Relaxed structures: Cmce Ba5Sb4(100) on Pm-3m BaSnO3(100)

1 cell of Ba5Sb4(100) on 5 of BaSnO3(100), with [001] along [012]; the film is strained by +1.7% and +1.2% in the plane and −0.7% along its normal. The learned potential PET-MAD placed the film on the substrate, for up to three pairs of terminations. DFT then relaxed up to 6 Å on each side of the interface, with the rest of the substrate held and the rest of the film rigid, and the same atoms of each slab alone.

The interface (55 Ba, 75 O, 24 Sb and 25 Sn atoms), relaxed in r2SCAN+rVV10:
179
Lattice="4.1233 8.2465 0 -8.2465 4.1233 0 0 0 60.48" pbc="T T F"
O -2.065 2.06 7.683
O -6.188 6.183 7.683
O -2.065 6.183 7.683
O 2.059 6.183 7.683
O -2.065 10.307 7.683
Ba -8.245 4.122 7.808
Ba -4.122 4.122 7.808
Ba 0.001 4.122 7.808
Ba -4.122 8.245 7.808
Ba 0.001 8.245 7.808
Sn -2.063 2.059 9.722
O 0 2.06 9.744
O -6.184 4.122 9.744
O -2.061 4.122 9.744
Sn -6.186 6.183 9.722
O -4.123 6.183 9.744
Sn -2.063 6.183 9.722
O 0 6.183 9.744
Sn 2.061 6.183 9.722
O -6.184 8.245 9.744
O -2.061 8.245 9.744
O 2.062 8.245 9.744
O -4.123 10.307 9.744
Sn -2.063 10.306 9.722
O 0 10.307 9.744
O -2.063 2.062 11.793
Ba -4.126 4.12 11.822
Ba -0.003 4.12 11.822
O -6.186 6.185 11.793
O -2.063 6.185 11.793
O 2.061 6.185 11.793
Ba -4.126 8.244 11.822
Ba -0.002 8.244 11.822
Ba 4.121 8.244 11.822
O -2.063 10.309 11.793
O -4.123 2.062 13.856
Sn -2.062 2.062 13.856
O 0 2.062 13.856
O -6.185 4.123 13.856
O -2.062 4.123 13.856
O 2.062 4.123 13.856
Sn -6.185 6.185 13.856
O -4.123 6.185 13.856
Sn -2.062 6.185 13.856
O 0 6.185 13.856
Sn 2.062 6.185 13.856
O -2.062 8.247 13.856
O 2.062 8.246 13.856
O -4.123 10.308 13.856
Sn -2.062 10.308 13.856
Ba 0 0 15.918
O -2.062 2.062 15.918
Ba -4.123 4.123 15.918
Ba 0 4.123 15.918
O -6.185 6.185 15.918
O -2.062 6.185 15.918
O 2.062 6.185 15.918
Ba -4.123 8.246 15.918
Ba 0 8.246 15.918
O -2.062 10.308 15.918
O -4.123 2.062 17.98
Sn -2.062 2.062 17.98
O 0 2.062 17.98
O -6.185 4.123 17.98
O -2.062 4.123 17.98
O 2.062 4.123 17.98
Sn -6.185 6.185 17.98
O -4.123 6.185 17.98
Sn -2.062 6.185 17.98
O 0 6.185 17.98
Sn 2.062 6.185 17.98
O -2.062 8.247 17.98
O 2.062 8.246 17.98
O -4.123 10.308 17.98
Sn -2.062 10.308 17.98
Ba 0 0 20.041
O -2.062 2.062 20.041
Ba -4.123 4.123 20.041
Ba 0 4.123 20.041
O -6.185 6.185 20.041
O -2.062 6.185 20.041
O 2.062 6.185 20.041
Ba -4.123 8.246 20.041
Ba 0 8.246 20.041
O -2.062 10.308 20.041
Sn -2.08 2.048 22.121
O -6.199 4.139 22.084
O -2.048 4.105 22.107
O 2.034 4.125 22.067
Sn -6.191 6.19 22.107
O -4.122 6.182 22.09
Sn -2.055 6.183 22.101
O 0.016 6.209 22.123
Sn 2.077 6.181 22.074
O 2.076 8.238 22.124
O -2.061 8.254 22.131
O -4.115 10.303 22.078
Sn -2.062 10.321 22.091
O -0.005 10.302 22.096
O -0.02 2.044 22.16
Ba -0.056 4.122 24.144
O -2.07 6.111 24.14
O 2.183 6.138 24.127
Ba -4.135 8.174 24.11
O -2.042 10.446 24.133
O -2.179 1.996 24.249
Ba -8.207 4.183 24.18
Ba -4.104 4.173 24.183
O -6.157 6.236 24.174
Ba -0.009 8.223 24.167
O -2.125 8.279 25.777
O 0.074 2.208 26.065
Sn 2.082 6.16 26.107
Sn -2.136 10.267 26.144
O -6.117 4.071 26.22
O -2.152 4.204 26.248
O 0.051 6.073 26.156
O -4.187 6.191 26.216
Sn -2.084 6.293 26.245
Sn -1.986 2.032 26.34
Sn -6.187 6.141 26.306
O 2.05 8.099 26.452
O -4.119 10.197 26.516
O 2.072 4.189 26.612
O -0.29 10.143 26.88
Ba -0.15 4.144 28.161
Ba -4.112 4.037 28.3
Ba -4.498 8.643 28.681
Ba 0.699 8.491 28.792
Sb -2.023 6.707 28.943
Sb -6.865 5.584 29.278
Sb 1.591 5.453 31.587
Sb -5.743 6.811 31.597
Sb -2.761 2.394 31.656
Sb -1.401 9.75 31.804
Ba -4.142 12.175 31.773
Ba -2.004 5.968 31.935
Ba -0.034 3.366 34.29
Ba -4.854 4.033 34.29
Ba 0.713 8.146 34.291
Ba -4.112 8.809 34.29
Sb -2.072 6.092 35.219
Sb -4.131 12.274 35.219
Sb -6.197 8.149 37.039
Sb -0.009 10.21 37.042
Ba -0.729 1.972 37.969
Ba -4.156 5.427 37.968
Ba 0.013 6.745 37.969
Ba -3.413 10.205 37.968
Sb -1.607 4.704 40.55
Sb -2.539 7.47 40.55
Sb -6.873 4.496 40.55
Sb 2.728 7.682 40.552
Ba -6.194 8.149 40.551
Ba -0.01 10.21 40.551
Ba -0.731 1.971 43.133
Ba -4.157 5.427 43.133
Ba 0.011 6.748 43.133
Ba -3.41 10.208 43.134
Sb -6.195 8.154 44.061
Sb -0.008 10.212 44.062
Sb -2.073 6.087 45.882
Sb -4.133 12.272 45.885
Ba -0.033 3.366 46.811
Ba -4.853 4.033 46.812
Ba 0.71 8.144 46.811
Ba -4.11 8.806 46.812
Ba -2.069 6.088 49.337
Ba -4.135 12.27 49.336
Sb -2.756 2.425 49.434
Sb 1.595 5.401 49.437
Sb -5.735 6.774 49.437
Sb -1.383 9.758 49.437
Ba -0.261 3.257 51.907
Ba -4.907 4.282 51.913
Ba 0.759 7.901 51.908
Ba -3.883 8.924 51.911
Sb -2.072 6.093 52.786
Sb -4.138 12.277 52.786

The strained slab of Cmce Ba5Sb4(100) alone (30 Ba and 24 Sb atoms), relaxed in r2SCAN+rVV10:
54
Lattice="4.1233 8.2465 0 -8.2465 4.1233 0 0 0 38.4" pbc="T T F"
Sb -1.997 6.111 6.995
Sb -4.058 12.296 6.995
Ba -0.161 3.287 7.79
Ba -4.821 4.275 7.79
Ba 0.828 7.946 7.792
Ba -3.832 8.935 7.791
Sb -2.685 2.442 10.318
Sb 1.669 5.418 10.316
Sb -5.662 6.8 10.317
Sb -1.305 9.777 10.316
Ba -1.996 6.109 10.398
Ba -4.058 12.293 10.399
Ba 0.042 3.385 12.941
Ba -4.779 4.052 12.941
Ba 0.789 8.166 12.942
Ba -4.036 8.829 12.941
Sb -1.996 6.112 13.869
Sb -4.055 12.293 13.869
Sb -6.121 8.169 15.69
Sb 0.067 10.23 15.693
Ba -0.653 1.991 16.62
Ba -4.08 5.447 16.618
Ba 0.089 6.764 16.619
Ba -3.337 10.225 16.619
Sb -6.797 4.516 19.201
Sb -1.531 4.723 19.2
Sb -2.463 7.489 19.201
Sb 2.804 7.701 19.203
Ba -6.118 8.168 19.202
Ba 0.065 10.229 19.202
Ba -0.655 1.991 21.784
Ba -4.081 5.447 21.784
Ba 0.087 6.767 21.783
Ba -3.335 10.227 21.784
Sb -6.119 8.173 22.712
Sb 0.068 10.232 22.712
Sb -1.997 6.107 24.533
Sb -4.057 12.291 24.535
Ba 0.043 3.385 25.461
Ba -4.777 4.053 25.463
Ba 0.786 8.163 25.462
Ba -4.035 8.826 25.462
Ba -1.994 6.107 27.988
Ba -4.059 12.289 27.987
Sb -2.68 2.444 28.085
Sb 1.671 5.421 28.087
Sb -5.659 6.794 28.087
Sb -1.308 9.777 28.088
Ba -0.185 3.277 30.558
Ba -4.831 4.302 30.564
Ba 0.835 7.92 30.558
Ba -3.807 8.944 30.561
Sb -1.996 6.113 31.436
Sb -4.062 12.297 31.437

The interface (55 Ba, 75 O, 24 Sb and 25 Sn atoms), relaxed in r2SCAN+rVV10:
179
Lattice="4.1233 8.2465 0 -8.2465 4.1233 0 0 0 60.48" pbc="T T F"
Sn -2.063 2.06 7.673
O -0.001 2.059 7.655
O -6.182 4.122 7.655
O -2.059 4.122 7.655
Sn -6.187 6.184 7.673
O -4.124 6.182 7.655
Sn -2.063 6.184 7.673
O -0.001 6.182 7.655
Sn 2.06 6.184 7.673
O -6.182 8.245 7.655
O -2.059 8.245 7.655
O 2.064 8.245 7.655
O -4.124 10.306 7.655
Sn -2.063 10.307 7.673
O -0.001 10.306 7.655
Ba -4.125 4.12 9.646
Ba -0.002 4.12 9.646
Ba -4.125 8.243 9.646
Ba -0.002 8.243 9.646
Ba 4.122 8.243 9.646
O -2.062 2.061 9.7
O -6.185 6.184 9.7
O -2.062 6.184 9.7
O 2.062 6.184 9.7
O -2.062 10.307 9.7
O -4.123 2.061 11.756
Sn -2.061 2.06 11.761
O 0.001 2.061 11.756
O -6.183 4.122 11.756
O -2.059 4.122 11.756
Sn -6.184 6.183 11.761
O -4.123 6.184 11.756
Sn -2.061 6.183 11.761
O 0.001 6.184 11.756
Sn 2.062 6.183 11.761
O -6.183 8.245 11.756
O -2.059 8.245 11.756
O 2.064 8.245 11.756
O -4.122 10.308 11.756
Sn -2.061 10.306 11.761
Ba 0 0 13.816
O -2.062 2.062 13.816
Ba -4.123 4.123 13.816
Ba 0 4.123 13.816
O -6.185 6.185 13.816
O -2.062 6.185 13.816
O 2.062 6.185 13.816
Ba -4.123 8.246 13.816
Ba 0 8.246 13.816
O -2.062 10.308 13.816
O -4.123 2.062 15.878
Sn -2.062 2.062 15.878
O 0 2.062 15.878
O -6.185 4.123 15.878
O -2.062 4.123 15.878
O 2.062 4.123 15.878
Sn -6.185 6.185 15.878
O -4.123 6.185 15.878
Sn -2.062 6.185 15.878
O 0 6.185 15.878
Sn 2.062 6.185 15.878
O -2.062 8.247 15.878
O 2.062 8.246 15.878
O -4.123 10.308 15.878
Sn -2.062 10.308 15.878
Ba 0 0 17.939
O -2.062 2.062 17.939
Ba -4.123 4.123 17.939
Ba 0 4.123 17.939
O -6.185 6.185 17.939
O -2.062 6.185 17.939
O 2.062 6.185 17.939
Ba -4.123 8.246 17.939
Ba 0 8.246 17.939
O -2.062 10.308 17.939
O -4.123 2.062 20.001
Sn -2.062 2.062 20.001
O 0 2.062 20.001
O -6.185 4.123 20.001
O -2.062 4.123 20.001
O 2.062 4.123 20.001
Sn -6.185 6.185 20.001
O -4.123 6.185 20.001
Sn -2.062 6.185 20.001
O 0 6.185 20.001
Sn 2.062 6.185 20.001
O -2.062 8.247 20.001
O 2.062 8.246 20.001
O -4.123 10.308 20.001
Sn -2.062 10.308 20.001
Ba -8.225 4.138 22.026
Ba -4.123 4.123 22.037
Ba -0.022 4.109 22.026
O 2.061 6.186 22.017
Ba -4.109 8.224 22.026
Ba -0.014 8.269 22.026
O -2.076 2.104 22.078
O -6.171 6.142 22.077
O -2.103 6.17 22.078
O -2.019 10.322 22.078
O -0.018 6.185 24.035
Sn 2.062 6.185 24.01
O -6.185 8.229 24.033
O 2.062 8.265 24.036
O -4.105 10.307 24.034
O -0.001 2.061 24.119
O -2.061 8.246 24.119
Sn -2.049 2.058 24.175
O -6.201 4.125 24.183
O -2.045 4.121 24.188
Sn -6.197 6.189 24.172
O -4.12 6.201 24.184
Sn -2.057 6.197 24.174
Sn -2.065 10.295 24.173
O -0.001 10.292 24.187
Ba -4.126 4.125 25.984
Ba 0.071 4.196 26.015
O 2.062 6.184 25.974
Ba 0.073 8.178 26.013
Ba 4.058 8.172 26.013
Ba -4.197 8.314 26.015
O -2.002 1.925 26.277
O -1.925 6.245 26.272
O -6.243 6.32 26.266
O -2.198 10.25 26.27
Sb 2.061 6.188 28.799
Sb -4.125 4.128 29.171
Ba -2.121 1.458 29.285
Ba -1.448 6.124 29.306
Ba -6.11 6.811 29.337
Ba -2.68 10.381 29.319
Sb -0.445 3.442 31.997
Sb -7.801 4.81 32
Sb -3.444 7.808 32.001
Sb -0.687 8.691 31.996
Ba 2.059 6.195 32.157
Ba -4.118 4.121 32.327
Ba -2.086 1.404 34.692
Ba -1.34 6.184 34.693
Ba -6.164 6.847 34.692
Ba -2.783 10.317 34.692
Sb -4.124 4.13 35.62
Sb 2.063 6.188 35.621
Sb -0.002 2.064 37.441
Sb -2.062 8.248 37.444
Ba -6.208 3.465 38.37
Ba -2.04 4.783 38.371
Ba -5.466 8.243 38.37
Ba 1.342 8.256 38.371
Ba 0.001 2.064 40.953
Sb -3.659 2.742 40.952
Sb -4.591 5.508 40.952
Sb 0.676 5.72 40.954
Ba -2.063 8.248 40.953
Sb -4.802 10.781 40.952
Ba -6.209 3.465 43.535
Ba -2.041 4.786 43.535
Ba -5.463 8.246 43.536
Ba 1.34 8.256 43.535
Sb -0.001 2.069 44.463
Sb -2.06 8.25 44.464
Sb -4.126 4.125 46.284
Sb 2.062 6.187 46.287
Ba -2.085 1.404 47.213
Ba -1.342 6.182 47.213
Ba -6.163 6.844 47.214
Ba -2.782 10.318 47.214
Ba -4.122 4.126 49.739
Ba 2.059 6.184 49.738
Sb -0.457 3.439 49.838
Sb -7.787 4.812 49.839
Sb -3.436 7.796 49.839
Sb -0.685 8.709 49.836
Ba -2.313 1.296 52.309
Ba -1.293 5.939 52.31
Ba -5.935 6.962 52.313
Ba -2.836 10.567 52.315
Sb -4.124 4.131 53.188
Sb 2.056 6.192 53.188
